Relaxed point defects in Mn13Ge2 (P-3m1)

Each is one defect in a periodic cell, named by the atoms that it adds and removes. Nearby atoms may have rearranged, and its site needn't be the most stable one. Unless it was free, the lattice is the bulk crystal's, which may come from another functional.

One Mn vacancy (Ge16Mn103, net moment 4.7 μB), relaxed in r2SCAN:
119
Lattice="4.3576 -7.5476 0 -8.7152 0 0 0 0 -26.8617" pbc="T T T"
Mn -2.129 -3.745 -26.827
Mn 2.129 -3.745 -26.827
Mn 0 -0.057 -26.827
Mn -4.358 -5.032 -26.115
Mn 0 -5.075 -25.89
Mn -6.499 -1.236 -25.89
Mn -2.216 -1.236 -25.89
Mn 0 -2.516 -25.211
Mn -2.24 -6.254 -25.096
Mn 2.24 -6.254 -25.096
Mn -4.358 -2.586 -25.096
Mn -2.133 -3.747 -24.153
Mn 2.133 -3.747 -24.153
Mn 0 -0.053 -24.153
Mn -4.358 0 -24.214
Ge -4.358 -5.032 -23.379
Ge 0 -5.066 -23.213
Ge -6.507 -1.241 -23.213
Ge -2.208 -1.241 -23.213
Mn 0 -2.516 -22.365
Mn -2.222 -6.265 -22.34
Mn 2.222 -6.265 -22.34
Mn -4.358 -2.566 -22.34
Mn -4.358 0 -21.464
Mn -2.149 -3.757 -21.364
Mn 2.149 -3.757 -21.364
Mn 0 -0.034 -21.364
Mn -4.358 -5.032 -20.593
Mn 0 -5.045 -20.543
Mn -6.525 -1.251 -20.543
Mn -2.191 -1.251 -20.543
Mn -2.177 -6.29 -19.732
Mn 2.177 -6.29 -19.732
Mn -4.358 -2.514 -19.732
Mn 0 -2.516 -19.686
Mn -4.358 0 -18.842
Mn -4.358 -7.39 -18.716
Mn -6.4 -3.853 -18.716
Mn -2.315 -3.853 -18.716
Mn 0 -5.066 -17.88
Mn -6.507 -1.241 -17.88
Mn -2.208 -1.241 -17.88
Ge -2.295 -6.223 -17.102
Ge 2.295 -6.223 -17.102
Ge -4.358 -2.65 -17.102
Ge 0 -2.516 -17.091
Mn -2.124 -3.742 -16.055
Mn 2.124 -3.742 -16.055
Mn 0 -0.064 -16.055
Mn -4.358 0 -16.138
Mn -4.358 -5.032 -15.677
Mn 0 -5.069 -15.068
Mn -6.504 -1.239 -15.068
Mn -2.211 -1.239 -15.068
Mn 0 -2.516 -14.472
Mn -2.248 -6.25 -14.422
Mn 2.248 -6.25 -14.422
Mn -4.358 -2.595 -14.422
Mn -4.358 0 -13.469
Mn -2.101 -3.729 -13.408
Mn 2.101 -3.729 -13.408
Mn 0 -0.09 -13.408
Mn -4.358 -5.032 -12.928
Mn 0 -5.078 -12.426
Mn -6.496 -1.235 -12.426
Mn -2.219 -1.235 -12.426
Mn -2.278 -6.232 -11.754
Mn 2.278 -6.232 -11.754
Mn -4.358 -2.631 -11.754
Mn 0 -2.516 -11.839
Mn -4.358 0 -10.819
Mn -2.113 -3.736 -10.747
Mn 2.113 -3.736 -10.747
Mn 0 -0.077 -10.747
Ge -4.358 -5.032 -10.102
Ge 0 -5.078 -9.756
Ge -6.496 -1.235 -9.756
Ge -2.219 -1.235 -9.756
Mn 0 -2.516 -9.016
Mn -2.248 -6.249 -8.948
Mn 2.248 -6.249 -8.948
Mn -4.358 -2.596 -8.948
Mn -4.358 0 -8.113
Mn -2.135 -3.748 -7.987
Mn 2.135 -3.748 -7.987
Mn 0 -0.051 -7.987
Mn -4.358 -5.032 -7.327
Mn 0 -5.077 -7.078
Mn -6.497 -1.235 -7.078
Mn -2.218 -1.235 -7.078
Mn 0 -2.516 -6.425
Mn -2.235 -6.257 -6.267
Mn 2.235 -6.257 -6.267
Mn -4.358 -2.581 -6.267
Mn -4.358 0 -5.48
Mn -2.099 -3.728 -5.365
Mn 2.099 -3.728 -5.365
Mn 0 -0.092 -5.365
Mn -4.358 -5.032 -4.621
Mn 0 -5.097 -4.446
Mn -6.479 -1.225 -4.446
Mn -2.236 -1.225 -4.446
Ge 0 -2.516 -3.723
Ge -2.228 -6.261 -3.558
Ge 2.228 -6.261 -3.558
Ge -4.358 -2.573 -3.558
Mn -4.358 0 -2.69
Mn -2.13 -3.745 -2.635
Mn 2.13 -3.745 -2.635
Mn 0 -0.057 -2.635
Mn -4.358 -5.032 -1.882
Mn 0 -5.072 -1.663
Mn -6.502 -1.238 -1.663
Mn -2.214 -1.238 -1.663
Mn 0 -2.516 -1.013
Mn -2.218 -6.267 -0.863
Mn 2.218 -6.267 -0.863
Mn -4.358 -2.561 -0.863
Mn -4.358 0 -0.024

One Ge vacancy (Ge15Mn104, net moment 0.5 μB), relaxed in r2SCAN:
119
Lattice="4.3576 -7.5476 0 -8.7152 0 0 0 0 -26.8617" pbc="T T T"
Mn -4.358 -7.492 -26.825
Mn -6.488 -3.801 -26.825
Mn -2.227 -3.801 -26.825
Mn -4.358 0 -26.823
Mn 0 -5.014 -25.965
Mn -6.551 -1.267 -25.965
Mn -2.164 -1.267 -25.965
Mn -4.358 -5.032 -25.633
Mn -2.16 -6.3 -25.164
Mn 2.16 -6.3 -25.164
Mn -4.358 -2.494 -25.164
Mn 0 -2.516 -25.096
Mn -4.358 0 -24.201
Mn -4.358 -7.476 -24.135
Mn -6.475 -3.809 -24.135
Mn -2.24 -3.809 -24.135
Ge 0 -5.048 -23.252
Ge -6.522 -1.25 -23.252
Ge -2.193 -1.25 -23.252
Mn -2.284 -6.229 -22.445
Mn 2.284 -6.229 -22.445
Mn -4.358 -2.638 -22.445
Mn 0 -2.516 -22.421
Mn -4.358 0 -21.533
Mn -2.159 -3.762 -21.434
Mn 2.159 -3.762 -21.434
Mn 0 -0.023 -21.434
Mn -4.358 -5.032 -20.874
Mn 0 -5.062 -20.548
Mn -6.511 -1.243 -20.548
Mn -2.205 -1.243 -20.548
Mn 0 -2.516 -19.863
Mn -2.244 -6.252 -19.74
Mn 2.244 -6.252 -19.74
Mn -4.358 -2.591 -19.74
Mn -4.358 0 -18.922
Mn -2.094 -3.725 -18.809
Mn 2.094 -3.725 -18.809
Mn 0 -0.097 -18.809
Mn -4.358 -5.032 -18.088
Mn 0 -5.096 -17.901
Mn -6.481 -1.226 -17.901
Mn -2.234 -1.226 -17.901
Ge 0 -2.516 -17.17
Ge -2.227 -6.262 -17.02
Ge 2.227 -6.262 -17.02
Ge -4.358 -2.572 -17.02
Mn -2.132 -3.747 -16.09
Mn 2.132 -3.747 -16.09
Mn 0 -0.054 -16.09
Mn -4.358 0 -16.141
Mn -4.358 -5.032 -15.322
Mn 0 -5.066 -15.117
Mn -6.507 -1.241 -15.117
Mn -2.208 -1.241 -15.117
Mn 0 -2.516 -14.458
Mn -2.215 -6.268 -14.321
Mn 2.215 -6.268 -14.321
Mn -4.358 -2.558 -14.321
Mn -4.358 0 -13.466
Mn -2.135 -3.748 -13.424
Mn 2.135 -3.748 -13.424
Mn 0 -0.051 -13.424
Mn -4.358 -5.032 -12.666
Mn 0 -5.067 -12.484
Mn -6.506 -1.24 -12.484
Mn -2.209 -1.24 -12.484
Mn 0 -2.516 -11.79
Mn -2.223 -6.264 -11.692
Mn 2.223 -6.264 -11.692
Mn -4.358 -2.567 -11.692
Mn -2.149 -3.757 -10.759
Mn 2.149 -3.757 -10.759
Mn -4.358 0 -10.785
Mn 0 -0.035 -10.759
Ge -4.358 -5.032 -9.911
Ge 0 -5.049 -9.804
Ge -6.522 -1.249 -9.804
Ge -2.194 -1.249 -9.804
Mn -2.202 -6.276 -8.927
Mn 2.202 -6.276 -8.927
Mn -4.358 -2.543 -8.927
Mn 0 -2.516 -8.942
Mn -2.171 -3.769 -8.009
Mn 2.171 -3.769 -8.009
Mn -4.358 0 -8.031
Mn 0 -0.009 -8.009
Mn -4.358 -5.032 -7.146
Mn 0 -5.032 -7.125
Mn -6.536 -1.258 -7.125
Mn -2.179 -1.258 -7.125
Mn -2.177 -6.291 -6.29
Mn 2.177 -6.291 -6.29
Mn -4.358 -2.513 -6.29
Mn 0 -2.516 -6.255
Mn -4.358 -7.533 -5.39
Mn -6.523 -3.781 -5.39
Mn -2.192 -3.781 -5.39
Mn -4.358 0 -5.4
Mn 0 -5.01 -4.489
Mn -6.556 -1.269 -4.489
Mn -2.16 -1.269 -4.489
Mn -4.358 -5.032 -4.445
Ge -2.162 -6.3 -3.609
Ge 2.162 -6.3 -3.609
Ge -4.358 -2.496 -3.609
Ge 0 -2.516 -3.523
Mn -4.358 -7.503 -2.642
Mn -6.498 -3.796 -2.642
Mn -2.217 -3.796 -2.642
Mn -4.358 0 -2.64
Mn 0 -4.98 -1.736
Mn -6.582 -1.284 -1.736
Mn -2.134 -1.284 -1.736
Mn -4.358 -5.032 -1.549
Mn -2.137 -6.314 -0.936
Mn 2.137 -6.314 -0.936
Mn -4.358 -2.468 -0.936
Mn 0 -2.516 -0.82
